Relaxed structures from a DFT study of SiMe2(NMe2)2 adsorbed on hydroxylated α-Al2O3(0001), with 15.3 bridging OH per nm²

They can include metastable forms and reference structures, such as a clean host or a free molecule. Learned potentials proposed many of the starting structures, and made any amorphous part.

A slab (Al49C6H39N2O84Si), relaxed in r2SCAN+rVV10 with the first 35 atoms held:
181
Lattice="12.5758 0 0 -6.2879 10.891 0 0 0 28" pbc="T T F"
Al 0.001 0 5
Al 8.085 1.556 5
Al 3.594 3.112 5
Al -0.897 4.668 5
Al 7.187 6.224 5
Al 2.696 7.78 5
Al -1.796 9.335 5
O 11.002 0.59 5.137
O 1.299 1.069 5.137
O 3.871 1.453 5.137
O 6.511 2.146 5.137
O 9.383 2.625 5.137
O -0.621 3.009 5.137
O 2.019 3.702 5.137
O 4.892 4.181 5.137
O 7.464 4.565 5.137
O -2.472 5.258 5.137
O 0.401 5.737 5.137
O 2.972 6.121 5.137
O 5.612 6.814 5.137
O -4.091 7.293 5.137
O -1.519 7.677 5.137
O 1.121 8.369 5.137
O 3.994 8.848 5.137
O 6.565 9.233 5.137
O -3.37 9.925 5.137
O -0.498 10.404 5.137
O 2.074 10.789 5.137
Al 5.391 1.038 6.002
Al 0.899 2.594 6.002
Al 8.984 4.149 6.002
Al 4.492 5.705 6.002
Al 0.001 7.261 6.002
Al -4.49 8.817 6.002
Al 3.594 10.373 6.002
Al 2.695 0.519 6.282
Al 10.78 2.075 6.281
Al 6.288 3.631 6.281
Al 1.798 5.186 6.28
Al -2.694 6.743 6.28
Al 5.391 8.299 6.281
Al 0.898 9.855 6.28
O 4.275 0.065 7.281
O 6.789 0.559 7.277
O 9.598 0.933 7.279
O -0.217 1.621 7.281
O 2.296 2.115 7.277
O 5.106 2.489 7.279
O 7.869 3.177 7.281
O 10.382 3.671 7.278
O 0.615 4.045 7.277
O 3.377 4.733 7.28
O 5.891 5.227 7.278
O 8.699 5.601 7.279
O -1.115 6.289 7.279
O 1.4 6.783 7.278
O 4.208 7.156 7.279
O 6.97 7.845 7.28
O -3.092 8.339 7.279
O -0.283 8.712 7.279
O 2.479 9.401 7.28
O 4.992 9.895 7.279
O -4.774 10.268 7.28
Al -0.895 4.666 8.146
Al 7.187 6.223 8.15
Al 2.697 7.778 8.149
Al 0.003 0 8.154
Al 8.084 1.554 8.15
Al 3.593 3.108 8.153
Al -1.796 9.335 8.151
Al 5.382 1.039 8.614
Al 0.898 2.591 8.613
Al 8.98 4.149 8.61
Al 4.489 5.703 8.61
Al -0.001 7.263 8.608
Al -4.492 8.822 8.613
Al 3.592 10.375 8.611
O 8.362 0.12 9.465
O 11.185 0.477 9.471
O 1.109 0.963 9.467
O 3.863 1.674 9.461
O 6.697 2.032 9.465
O 9.198 2.521 9.467
O -0.622 3.233 9.463
O 2.201 3.595 9.464
O 4.704 4.076 9.466
O 7.463 4.788 9.464
O -2.29 5.146 9.466
O 0.213 5.634 9.462
O 2.971 6.344 9.464
O 5.795 6.699 9.468
O 8.298 7.189 9.466
O -1.519 7.9 9.461
O 1.306 8.257 9.468
O 3.807 8.743 9.465
O 6.562 9.454 9.463
O -3.19 9.811 9.478
O -0.681 10.298 9.464
Al 2.689 0.519 10.423
Al 10.782 2.072 10.386
Al 6.287 3.628 10.383
Al 1.798 5.183 10.383
Al -2.694 6.743 10.378
Al 5.39 8.297 10.38
Al 0.901 9.853 10.385
Al 12.559 0.019 10.726
Al 8.063 1.576 10.721
Al 3.568 3.121 10.723
Al -0.924 4.687 10.712
Al 7.164 6.242 10.721
Al 2.673 7.799 10.719
Al -1.815 9.357 10.718
O 5.122 2.646 11.544
O 6.944 0.442 11.617
H 4.815 0.618 11.64
O 9.605 1.102 11.573
O -0.421 1.546 11.632
O 2.445 2.003 11.598
H 0.346 2.146 11.64
O 7.663 3.098 11.631
O -2.044 3.556 11.611
O 0.613 4.223 11.572
O 3.176 4.651 11.63
O 6.041 5.11 11.614
H 3.933 5.262 11.64
O 8.707 5.771 11.569
O -1.316 6.209 11.626
O 1.554 6.665 11.615
H -0.559 6.82 11.636
O 4.214 7.322 11.569
O 6.765 7.768 11.622
O -2.92 8.215 11.625
H 7.51 8.393 11.639
O -0.271 8.876 11.566
O 2.276 9.32 11.629
O 5.137 9.777 11.611
H 3.03 9.933 11.649
O -4.779 10.447 11.593
O -2.208 10.873 11.623
H 8.417 3.711 11.651
H 7.357 0.144 12.431
H -1.628 3.265 12.426
H 6.445 4.806 12.43
H 1.973 6.377 12.429
H -2.456 7.883 12.398
H 5.55 9.486 12.427
H 9.761 1.388 12.473
H 2.757 1.813 12.5
H 5.295 2.837 12.464
H 0.728 4.557 12.461
H 8.867 6.052 12.469
H 4.375 7.603 12.469
H -0.097 9.131 12.471
H -4.673 10.733 12.513
H 2.148 3.903 13.84
H -1.752 10.366 13.831
H 7.045 8.82 13.894
H -3.789 8.915 13.932
H 1.04 2.547 14.015
H 4.348 3.741 14.08
H 5.729 10.868 14.291
N 3.055 2.143 14.47
C 1.902 3.041 14.466
C -4.687 9.195 14.479
H 5.154 2.26 14.646
N -4.775 10.648 14.615
C 4.272 2.892 14.769
C -1.858 10.483 14.914
C 0.182 0.133 15.083
H 5.324 0.079 15.305
Si 2.9 0.59 15.264
H 0.141 1.185 15.365
H -1.92 9.497 15.379
H 1.633 3.403 15.472
H -4.702 8.677 15.452
H 4.287 3.303 15.791
H 6.166 10.434 15.961
C 2.687 0.843 17.11
H 1.812 1.452 17.346
H 3.559 1.339 17.545
H -3.721 10.776 17.625

A slab (Al49C6H39N2O84Si), relaxed in r2SCAN+rVV10 with the first 35 atoms held:
181
Lattice="12.5758 0 0 -6.2879 10.891 0 0 0 28" pbc="T T F"
Al 0.001 0 5
Al 8.085 1.556 5
Al 3.594 3.112 5
Al -0.897 4.668 5
Al 7.187 6.224 5
Al 2.696 7.78 5
Al -1.796 9.335 5
O 11.002 0.59 5.137
O 1.299 1.069 5.137
O 3.871 1.453 5.137
O 6.511 2.146 5.137
O 9.383 2.625 5.137
O -0.621 3.009 5.137
O 2.019 3.702 5.137
O 4.892 4.181 5.137
O 7.464 4.565 5.137
O -2.472 5.258 5.137
O 0.401 5.737 5.137
O 2.972 6.121 5.137
O 5.612 6.814 5.137
O -4.091 7.293 5.137
O -1.519 7.677 5.137
O 1.121 8.369 5.137
O 3.994 8.848 5.137
O 6.565 9.233 5.137
O -3.37 9.925 5.137
O -0.498 10.404 5.137
O 2.074 10.789 5.137
Al 5.391 1.038 6.002
Al 0.899 2.594 6.002
Al 8.984 4.149 6.002
Al 4.492 5.705 6.002
Al 0.001 7.261 6.002
Al -4.49 8.817 6.002
Al 3.594 10.373 6.002
Al 2.695 0.519 6.281
Al 10.78 2.075 6.281
Al 6.288 3.631 6.282
Al 1.798 5.187 6.281
Al -2.694 6.742 6.28
Al 5.391 8.299 6.282
Al 0.899 9.854 6.28
O 4.275 0.065 7.281
O 6.789 0.559 7.277
O 9.597 0.933 7.279
O -0.217 1.622 7.28
O 2.297 2.116 7.278
O 5.106 2.489 7.28
O 7.868 3.177 7.281
O 10.382 3.671 7.278
O 0.615 4.045 7.278
O 3.377 4.733 7.281
O 5.891 5.227 7.279
O 8.699 5.6 7.279
O -1.114 6.289 7.279
O 1.4 6.783 7.279
O 4.209 7.156 7.28
O 6.97 7.845 7.281
O -3.092 8.338 7.278
O -0.282 8.712 7.278
O 2.479 9.4 7.281
O 4.993 9.894 7.279
O -4.775 10.267 7.279
Al -0.896 4.667 8.148
Al -1.795 9.334 8.148
Al 0.002 0 8.151
Al 8.085 1.554 8.15
Al 3.594 3.111 8.155
Al 7.188 6.222 8.152
Al 2.698 7.778 8.152
Al 5.385 1.04 8.612
Al 0.898 2.593 8.611
Al 8.979 4.15 8.61
Al 4.49 5.705 8.613
Al 0 7.262 8.609
Al -4.494 8.818 8.612
Al 3.591 10.373 8.611
O 8.361 0.12 9.465
O 11.184 0.475 9.469
O 1.11 0.961 9.461
O 3.864 1.676 9.464
O 6.696 2.033 9.466
O 9.197 2.52 9.465
O -0.622 3.234 9.463
O 2.203 3.593 9.467
O 4.704 4.076 9.469
O 7.462 4.788 9.465
O -2.288 5.146 9.465
O 0.214 5.634 9.464
O 2.972 6.344 9.466
O 5.796 6.702 9.472
O 8.297 7.187 9.464
O -1.519 7.9 9.457
O 1.306 8.257 9.469
O 3.808 8.744 9.468
O 6.566 9.455 9.47
O -3.191 9.812 9.472
O -0.683 10.299 9.464
Al 2.69 0.516 10.398
Al 10.78 2.073 10.382
Al 6.289 3.63 10.388
Al 1.799 5.185 10.385
Al -2.695 6.741 10.378
Al 5.392 8.297 10.39
Al 0.901 9.853 10.387
Al 12.558 0.016 10.722
Al 8.063 1.576 10.721
Al 3.572 3.126 10.731
Al -0.921 4.69 10.717
Al 7.165 6.244 10.726
Al 2.674 7.8 10.723
Al -1.816 9.354 10.714
O 6.939 0.444 11.613
H 4.823 0.614 11.614
O 9.605 1.101 11.572
O -0.419 1.549 11.615
O 2.428 2.005 11.586
H 0.343 2.156 11.603
O 5.12 2.651 11.555
O 7.664 3.097 11.629
O -2.047 3.557 11.607
H 8.415 3.713 11.649
O 0.618 4.221 11.57
O 3.17 4.649 11.638
O 6.039 5.111 11.61
O 8.708 5.767 11.567
O -1.321 6.211 11.626
O 1.552 6.666 11.614
H -0.567 6.826 11.645
O 4.215 7.325 11.573
O 6.767 7.766 11.634
O -2.938 8.217 11.597
O -0.278 8.877 11.567
O 2.272 9.321 11.63
O 5.147 9.778 11.62
O -4.774 10.458 11.604
O -2.21 10.879 11.616
H 3.928 5.258 11.658
H 7.519 8.383 11.663
H 3.025 9.936 11.655
H 7.338 0.156 12.438
H -1.652 3.278 12.436
H 6.422 4.819 12.44
H 1.962 6.379 12.433
H -2.529 7.908 12.409
H 5.57 9.482 12.43
H 9.755 1.384 12.473
H 2.644 1.742 12.485
H 5.297 2.836 12.476
H 0.77 4.52 12.466
H 8.876 6.028 12.472
H 4.377 7.6 12.475
H -0.113 9.133 12.474
H -4.653 10.818 12.491
H 0.379 2.61 13.713
H -2.64 9.86 13.68
H 4.66 1.103 13.841
H 12.257 0.387 13.977
H 1.952 3.164 14.287
H -3.785 8.649 14.258
C 1.112 2.504 14.515
H 4.191 2.671 14.518
C -2.883 9.221 14.532
N 1.55 1.111 14.591
H -2.065 8.498 14.67
C 0.397 0.237 14.793
C 4.405 1.627 14.766
H -5.578 10.082 14.797
H 5.281 1.613 15.418
H 0.646 2.845 15.454
Si 2.955 0.806 15.602
H -0.129 0.439 15.742
N -3.086 10.004 15.734
H -4.409 8.653 16.694
C -3.466 9.195 16.87
H -2.695 8.444 17.082
C 2.707 1.518 17.313
H 2.661 2.609 17.255
H 1.78 1.179 17.779
H -3.591 9.807 17.762
H 3.533 1.264 17.982

A slab (Al49C6H39N2O84Si), relaxed in r2SCAN+rVV10 with the first 35 atoms held:
181
Lattice="12.5758 0 0 -6.2879 10.891 0 0 0 28" pbc="T T F"
Al 0.001 0 5
Al 8.085 1.556 5
Al 3.594 3.112 5
Al -0.897 4.668 5
Al 7.187 6.224 5
Al 2.696 7.78 5
Al -1.796 9.335 5
O 11.002 0.59 5.137
O 1.299 1.069 5.137
O 3.871 1.453 5.137
O 6.511 2.146 5.137
O 9.383 2.625 5.137
O -0.621 3.009 5.137
O 2.019 3.702 5.137
O 4.892 4.181 5.137
O 7.464 4.565 5.137
O -2.472 5.258 5.137
O 0.401 5.737 5.137
O 2.972 6.121 5.137
O 5.612 6.814 5.137
O -4.091 7.293 5.137
O -1.519 7.677 5.137
O 1.121 8.369 5.137
O 3.994 8.848 5.137
O 6.565 9.233 5.137
O -3.37 9.925 5.137
O -0.498 10.404 5.137
O 2.074 10.789 5.137
Al 5.391 1.038 6.002
Al 0.899 2.594 6.002
Al 8.984 4.149 6.002
Al 4.492 5.705 6.002
Al 0.001 7.261 6.002
Al -4.49 8.817 6.002
Al 3.594 10.373 6.002
Al 2.696 0.519 6.28
Al 10.78 2.075 6.281
Al 6.289 3.631 6.281
Al 1.797 5.187 6.282
Al -2.694 6.742 6.28
Al 5.39 8.299 6.281
Al 0.899 9.854 6.281
O 4.276 0.065 7.28
O 6.79 0.56 7.279
O 9.599 0.933 7.28
O -0.216 1.62 7.279
O 2.298 2.115 7.278
O 5.108 2.49 7.278
O 7.868 3.177 7.282
O 10.381 3.671 7.277
O 0.615 4.044 7.278
O 3.377 4.733 7.282
O 5.89 5.227 7.279
O 8.698 5.601 7.278
O -1.115 6.289 7.279
O 1.399 6.783 7.278
O 4.207 7.156 7.281
O 6.969 7.845 7.281
O -3.092 8.338 7.277
O -0.283 8.712 7.278
O 2.479 9.401 7.282
O 4.992 9.894 7.279
O -4.775 10.268 7.279
Al 3.594 3.11 8.15
Al 7.187 6.222 8.149
Al -1.794 9.333 8.148
Al 0.001 0 8.151
Al 8.089 1.555 8.151
Al -0.897 4.667 8.152
Al 2.695 7.778 8.154
Al 5.39 1.038 8.609
Al 0.895 2.596 8.612
Al 8.982 4.148 8.611
Al 4.484 5.707 8.614
Al -0.001 7.259 8.611
Al -4.494 8.819 8.609
Al 3.593 10.374 8.613
O 8.362 0.12 9.466
O 11.186 0.477 9.472
O 1.113 0.964 9.462
O 3.873 1.677 9.459
O 6.695 2.034 9.47
O 9.196 2.519 9.467
O -0.627 3.228 9.457
O 2.203 3.588 9.472
O 4.707 4.077 9.467
O 7.465 4.79 9.468
O -2.294 5.146 9.468
O 0.211 5.628 9.459
O 2.967 6.342 9.47
O 5.795 6.701 9.47
O 8.299 7.19 9.466
O -1.52 7.902 9.462
O 1.304 8.258 9.468
O 3.806 8.743 9.469
O 6.564 9.455 9.464
O -3.185 9.813 9.465
O -0.683 10.301 9.466
Al 2.698 0.518 10.375
Al 10.783 2.076 10.399
Al 6.291 3.629 10.384
Al 1.785 5.179 10.407
Al -2.692 6.74 10.382
Al 5.389 8.298 10.387
Al 0.901 9.851 10.386
Al 12.557 0.023 10.722
Al 8.065 1.575 10.721
Al 3.573 3.134 10.718
Al -0.918 4.676 10.722
Al 7.163 6.245 10.717
Al 2.672 7.794 10.726
Al -1.817 9.357 10.717
O 6.943 0.443 11.615
H 4.828 0.598 11.645
O 9.604 1.096 11.575
O -0.417 1.538 11.631
O 2.459 1.988 11.603
O 5.115 2.655 11.569
O 7.666 3.099 11.628
O -2.043 3.552 11.605
H 8.427 3.707 11.644
O 0.616 4.222 11.571
O 3.176 4.652 11.635
O 6.045 5.11 11.614
H 3.925 5.272 11.648
O 8.699 5.787 11.593
O -1.316 6.214 11.61
O 1.531 6.674 11.598
H -0.552 6.817 11.62
O 4.214 7.322 11.573
O 6.766 7.766 11.629
O -2.939 8.226 11.614
H 7.514 8.387 11.642
O -0.279 8.883 11.572
O 2.273 9.318 11.633
O 5.147 9.779 11.616
O -4.764 10.43 11.564
O -2.215 10.877 11.627
H 0.313 2.18 11.65
H 3.027 9.933 11.653
H 7.358 0.149 12.43
H 2.885 1.67 12.403
H 6.464 4.818 12.427
H -2.521 7.955 12.436
H 5.559 9.484 12.432
H 9.791 1.389 12.466
H 5.281 2.929 12.47
H -1.695 3.342 12.485
H 0.7 4.456 12.512
H 8.803 6.184 12.459
H 1.849 6.383 12.455
H 4.374 7.596 12.476
H -0.121 9.165 12.472
H -4.593 10.697 12.467
H 2.506 3.357 13.831
H -1.56 6.321 13.827
H 8.972 2.779 13.93
H 0.989 2.478 13.952
H 9.298 4.494 13.967
H 2.684 5.566 14.176
H 10.814 1.192 14.379
C 1.607 3.234 14.438
C 9.464 3.565 14.51
N 0.899 4.514 14.473
N -1.681 3.287 14.633
H 1.337 6.558 14.77
C 1.821 5.583 14.851
C -1.457 6.202 14.911
C 11.098 1.932 15.136
Si -0.666 4.559 15.265
H -0.85 7.025 15.295
H -0.431 1.753 15.38
H 1.904 2.881 15.44
H -2.439 6.278 15.384
H 8.958 3.619 15.488
H 2.209 5.475 15.877
H 10.505 1.738 16.043
C -0.434 4.325 17.112
H 0.076 3.389 17.351
H 0.155 5.139 17.544
H -1.398 4.312 17.627

A slab (Al49C6H39N2O84Si), relaxed in r2SCAN+rVV10 with the first 35 atoms held:
181
Lattice="12.5758 0 0 -6.2879 10.891 0 0 0 28" pbc="T T F"
Al 0.001 0 5
Al 8.085 1.556 5
Al 3.594 3.112 5
Al -0.897 4.668 5
Al 7.187 6.224 5
Al 2.696 7.78 5
Al -1.796 9.335 5
O 11.002 0.59 5.137
O 1.299 1.069 5.137
O 3.871 1.453 5.137
O 6.511 2.146 5.137
O 9.383 2.625 5.137
O -0.621 3.009 5.137
O 2.019 3.702 5.137
O 4.892 4.181 5.137
O 7.464 4.565 5.137
O -2.472 5.258 5.137
O 0.401 5.737 5.137
O 2.972 6.121 5.137
O 5.612 6.814 5.137
O -4.091 7.293 5.137
O -1.519 7.677 5.137
O 1.121 8.369 5.137
O 3.994 8.848 5.137
O 6.565 9.233 5.137
O -3.37 9.925 5.137
O -0.498 10.404 5.137
O 2.074 10.789 5.137
Al 5.391 1.038 6.002
Al 0.899 2.594 6.002
Al 8.984 4.149 6.002
Al 4.492 5.705 6.002
Al 0.001 7.261 6.002
Al -4.49 8.817 6.002
Al 3.594 10.373 6.002
Al 2.696 0.519 6.28
Al 10.78 2.075 6.281
Al 6.289 3.631 6.281
Al 1.797 5.187 6.281
Al -2.694 6.742 6.281
Al 5.39 8.298 6.282
Al 0.899 9.854 6.281
O 4.275 0.066 7.279
O 6.79 0.56 7.278
O 9.598 0.933 7.279
O -0.216 1.621 7.281
O 2.297 2.115 7.277
O 5.107 2.489 7.277
O 7.869 3.177 7.281
O 10.383 3.671 7.279
O 0.614 4.044 7.279
O 3.377 4.733 7.281
O 5.891 5.227 7.278
O 8.699 5.601 7.279
O -1.115 6.289 7.28
O 1.399 6.783 7.279
O 4.208 7.156 7.281
O 6.97 7.845 7.281
O -3.093 8.338 7.278
O -0.283 8.712 7.278
O 2.479 9.4 7.282
O 4.992 9.894 7.28
O -4.775 10.268 7.279
Al 3.595 3.11 8.148
Al -1.794 9.334 8.148
Al 8.087 1.555 8.151
Al -0.897 4.667 8.152
Al 7.187 6.222 8.151
Al 2.696 7.778 8.156
Al -6.287 10.89 8.152
Al 5.389 1.039 8.608
Al 0.896 2.595 8.611
Al 8.982 4.15 8.612
Al 4.487 5.707 8.613
Al -0.001 7.26 8.611
Al -4.495 8.818 8.611
Al 3.591 10.372 8.613
O 8.361 0.12 9.465
O 11.185 0.479 9.472
O 1.111 0.964 9.465
O 3.87 1.676 9.459
O 6.695 2.034 9.468
O 9.197 2.519 9.466
O -0.62 3.231 9.468
O 2.201 3.588 9.469
O 4.709 4.075 9.462
O 7.464 4.789 9.465
O -2.288 5.145 9.468
O 0.213 5.629 9.463
O 2.968 6.344 9.467
O 5.795 6.701 9.47
O 8.298 7.188 9.466
O -1.521 7.9 9.462
O 1.304 8.258 9.468
O 3.806 8.744 9.471
O 6.563 9.456 9.465
O -3.187 9.814 9.465
O -0.685 10.302 9.461
Al 2.695 0.518 10.379
Al 10.78 2.074 10.39
Al 6.291 3.63 10.384
Al 1.794 5.182 10.396
Al -2.694 6.74 10.384
Al 5.389 8.298 10.389
Al 0.899 9.852 10.383
Al 12.554 0.023 10.725
Al 8.063 1.576 10.722
Al 3.575 3.13 10.714
Al -0.911 4.683 10.723
Al 7.164 6.245 10.722
Al 2.67 7.793 10.732
Al -1.821 9.357 10.715
O 6.94 0.443 11.613
H 4.823 0.6 11.645
O 9.603 1.1 11.571
O -0.422 1.544 11.634
O 2.452 1.995 11.603
O 5.114 2.653 11.566
O 7.663 3.098 11.629
O -2.051 3.558 11.601
H 8.418 3.71 11.65
O 0.621 4.226 11.595
O 3.182 4.655 11.61
O 6.043 5.11 11.614
H 3.927 5.279 11.623
O 8.707 5.772 11.574
O -1.313 6.216 11.619
O 1.532 6.668 11.598
H -0.552 6.823 11.604
O 4.216 7.322 11.571
O 6.765 7.766 11.63
O -2.943 8.225 11.608
H 7.517 8.382 11.647
O -0.281 8.889 11.561
O 2.27 9.318 11.635
O 5.143 9.78 11.614
O -4.767 10.435 11.567
O -2.219 10.877 11.626
H 0.324 2.169 11.66
H 3.025 9.931 11.654
H 7.346 0.154 12.433
H 2.86 1.685 12.416
H -1.679 3.294 12.445
H 6.45 4.817 12.432
H -2.547 7.952 12.439
H 5.543 9.489 12.437
H 9.77 1.366 12.475
H 5.289 2.91 12.47
H 0.792 4.538 12.492
H 8.854 6.056 12.476
H 1.798 6.379 12.476
H 4.373 7.578 12.479
H -0.129 9.188 12.457
H -4.597 10.694 12.471
H 2.775 3.501 13.699
H -0.586 7.193 13.733
H -1.449 5.042 13.832
H 3.522 5.707 13.963
H 0.684 8.338 14.179
H 1.22 2.961 14.329
C 2.071 3.617 14.526
C -0.227 7.83 14.542
H -1.041 3.496 14.597
N 1.645 5.015 14.587
H -0.984 8.604 14.736
C -1.22 4.559 14.787
C 2.807 5.881 14.774
H 2.507 6.931 14.756
H -2.101 4.632 15.43
H 2.557 3.289 15.459
Si 0.254 5.352 15.605
H 3.331 5.692 15.725
N 0.032 7.051 15.735
H 1.468 8.368 16.577
C 0.523 7.861 16.828
H -0.205 8.641 17.085
H 0.51 3.556 17.271
C 0.506 4.648 17.319
H 0.691 7.255 17.717
H 1.456 4.955 17.763
H -0.295 4.942 18
